Relaxed crystal structures

Ti2AsF (R-3m), relaxed in r2SCAN+rVV10:
{"group": "R-3m", "cell": {"a": 3.196, "c": 40.68}, "sites": [["Ti", "6c", 0, 0, 0.193], ["Ti", "6c", 0, 0, 0.2802], ["As", "6c", 0, 0, 0.4291], ["F", "6c", 0, 0, 0.3578]]}

Ti2AsF (P4/mmm), relaxed in r2SCAN+rVV10:
{"group": "P4/mmm", "cell": {"a": 4.242, "c": 3.335}, "sites": [["Ti", "2f", 0, 0.5, 0], ["F", "1a", 0, 0, 0], ["As", "1d", 0.5, 0.5, 0.5]]}

Ti2AsF (P4mm), relaxed in r2SCAN+rVV10:
{"group": "P4mm", "cell": {"a": 3.736, "c": 14.039}, "sites": [["Ti", "2c", 0.5, 0, 0], ["As", "1a", 0, 0, 0.1359], ["Ti", "1b", 0.5, 0.5, 0.175], ["Ti", "1a", 0, 0, 0.3156], ["As", "1b", 0.5, 0.5, 0.36], ["Ti", "1b", 0.5, 0.5, 0.5469], ["F", "2c", 0.5, 0, 0.5555], ["F", "1b", 0.5, 0.5, 0.69], ["Ti", "1b", 0.5, 0.5, 0.8289], ["As", "1a", 0, 0, 0.8603]]}

Ti2AsF (P4bm), relaxed in r2SCAN+rVV10:
{"group": "P4bm", "cell": {"a": 5.196, "c": 14.181}, "sites": [["Ti", "4c", 0.25, 0.75, 0], ["As", "2b", 0.5, 0, 0.1359], ["Ti", "2a", 0, 0, 0.1776], ["Ti", "2b", 0.5, 0, 0.3151], ["As", "2a", 0, 0, 0.3614], ["Ti", "2a", 0, 0, 0.5482], ["F", "4c", 0.3285, 0.8285, 0.5541], ["F", "2a", 0, 0, 0.6895], ["Ti", "2a", 0, 0, 0.8271], ["As", "2b", 0.5, 0, 0.8609]]}

Ti2AsF (Pc), relaxed in r2SCAN+rVV10:
{"group": "Pc", "cell": {"a": 27.297, "b": 5.167, "c": 5.173, "beta": 88.4}, "sites": [["Ti", "2a", 0, 0.2587, 0], ["As", "2a", 0.988, 0.2409, 0.5017], ["Ti", "2a", 0.0804, 0.2509, 0.488], ["As", "2a", 0.0981, 0.2497, -0.0146], ["Ti", "2a", 0.1708, 0.0001, 0.2248], ["Ti", "2a", 0.1707, 0.5001, 0.2246], ["As", "2a", 0.2419, 0.25, -0.0357], ["Ti", "2a", 0.2631, 0.25, 0.4609], ["Ti", "2a", 0.3372, 0.2501, -0.0477], ["As", "2a", 0.3587, 0.2499, 0.4485], ["Ti", "2a", 0.43, 0.0014, 0.1868], ["Ti", "2a", 0.4299, 0.5008, 0.1888], ["As", "2a", 0.5009, 0.2508, 0.4267], ["Ti", "2a", 0.5231, 0.2477, -0.0737], ["Ti", "2a", 0.5941, 0.24, 0.3927], ["As", "2a", 0.6186, 0.2619, -0.1103], ["Ti", "2a", 0.7147, 0.2485, -0.0521], ["F", "2a", 0.7293, 0.5764, 0.1331], ["F", "2a", 0.7069, 0.094, 0.2818], ["F", "2a", 0.7863, 0.1589, -0.0292], ["Ti", "2a", 0.8547, 0.2495, -0.0108], ["F", "2a", 0.839, 0.4283, 0.3137], ["F", "2a", 0.8659, 0.9193, 0.1589], ["F", "2a", 0.922, 0.3007, 0.012]]}

Ti2AsF (Pc), relaxed in r2SCAN+rVV10:
{"group": "Pc", "cell": {"a": 40.726, "b": 5.173, "c": 5.18, "beta": 87.68}, "sites": [["Ti", "2a", 0, 0.2486, 0], ["As", "2a", 0.0019, 0.2546, 0.4993], ["As", "2a", 0.0616, 0.2461, -0.0196], ["Ti", "2a", 0.0674, 0.2564, 0.4786], ["Ti", "2a", 0.1222, 0.2499, -0.0388], ["As", "2a", 0.1341, 0.2503, 0.4574], ["Ti", "2a", 0.1825, 0.0001, 0.1918], ["Ti", "2a", 0.1824, 0.5001, 0.192], ["As", "2a", 0.2302, 0.2501, 0.4267], ["Ti", "2a", 0.2443, 0.2498, -0.0778], ["Ti", "2a", 0.2942, 0.25, 0.4064], ["As", "2a", 0.3083, 0.25, -0.0981], ["Ti", "2a", 0.356, 0, 0.1367], ["Ti", "2a", 0.356, 0.5, 0.1367], ["As", "2a", 0.4037, 0.25, -0.1285], ["Ti", "2a", 0.4179, 0.25, 0.3666], ["Ti", "2a", 0.4676, 0.2502, -0.1468], ["As", "2a", 0.482, 0.2499, 0.3481], ["Ti", "2a", 0.5297, 0.001, 0.0819], ["Ti", "2a", 0.5296, 0.5005, 0.0834], ["As", "2a", 0.5772, 0.2506, 0.3168], ["Ti", "2a", 0.592, 0.2478, -0.1848], ["Ti", "2a", 0.6398, 0.2388, 0.2752], ["As", "2a", 0.6559, 0.2633, -0.2294], ["Ti", "2a", 0.7206, 0.2461, -0.1723], ["F", "2a", 0.7307, 0.5731, 0.0162], ["F", "2a", 0.7139, 0.0972, 0.1651], ["F", "2a", 0.7675, 0.1387, -0.1472], ["Ti", "2a", 0.8126, 0.25, -0.098], ["F", "2a", 0.8011, 0.4253, 0.2214], ["F", "2a", 0.8246, 0.9266, 0.0838], ["F", "2a", 0.858, 0.3634, -0.0505], ["Ti", "2a", 0.9043, 0.2554, -0.0135], ["F", "2a", 0.9139, 0.5853, 0.1602], ["F", "2a", 0.8947, 0.0731, 0.299], ["F", "2a", 0.9517, 0.1948, 0.0148]]}

Ti2AsF (Cmcm), relaxed in r2SCAN+rVV10:
{"group": "Cmcm", "cell": {"a": 3.594, "b": 8.245, "c": 8.131}, "sites": [["Ti", "8f", 0, 0.3665, 0.0822], ["As", "4c", 0, 0.6831, 0.25], ["F", "4a", 0, 0, 0]]}

Ti2As (P63/mmc), relaxed in r2SCAN+rVV10:
{"group": "P6_3/mmc", "cell": {"a": 3.29, "c": 11.337}, "sites": [["Ti", "4f", "1/3", "2/3", 0.0978], ["As", "2d", "1/3", "2/3", 0.75]]}

Ti2AsF (I4/mmm), relaxed in r2SCAN+rVV10:
{"group": "I4/mmm", "cell": {"a": 3.576, "c": 17.287}, "sites": [["Ti", "4c", 0, 0.5, 0], ["As", "4e", 0, 0, 0.1117], ["Ti", "4e", 0, 0, 0.3348], ["F", "4d", 0, 0.5, 0.25]]}

Ti2AsF (P21/m), relaxed in r2SCAN+rVV10:
{"group": "P2_1/m", "cell": {"a": 11.536, "b": 3.45, "c": 18.452, "beta": 108.24}, "sites": [["Ti", "2e", 0.0323, 0.25, 0.155], ["Ti", "2e", 0.2526, 0.25, 0.7354], ["Ti", "2e", 0.3909, 0.25, 0.3636], ["Ti", "2e", 0.4465, 0.25, 0.8985], ["Ti", "2e", 0.547, 0.25, 0.7394], ["Ti", "2e", 0.6213, 0.25, 0.5209], ["Ti", "2e", 0.6784, 0.25, 0.3631], ["Ti", "2e", 0.778, 0.25, 0.1454], ["Ti", "2e", 0.7745, 0.25, 0.8915], ["Ti", "2e", 0.8259, 0.25, 0.6997], ["Ti", "2e", 0.9026, 0.25, 0.5209], ["Ti", "2e", 0.9638, 0.25, 0.3399], ["As", "2e", 0.0576, 0.25, 0.7714], ["As", "2e", 0.1411, 0.25, 0.5899], ["As", "2e", 0.2029, 0.25, 0.4141], ["As", "2e", 0.2687, 0.25, 0.2233], ["As", "2e", 0.4445, 0.25, 0.5877], ["As", "2e", 0.5834, 0.25, 0.2134], ["F", "2e", 0.1881, 0.25, 0.0528], ["F", "2e", 0.2934, 0.25, 0.9274], ["F", "2e", 0.5338, 0.25, 0.0448], ["F", "2e", 0.6257, 0.25, 0.9198], ["F", "2e", 0.874, 0.25, 0.0731], ["F", "2e", 0.9561, 0.25, 0.9121]]}
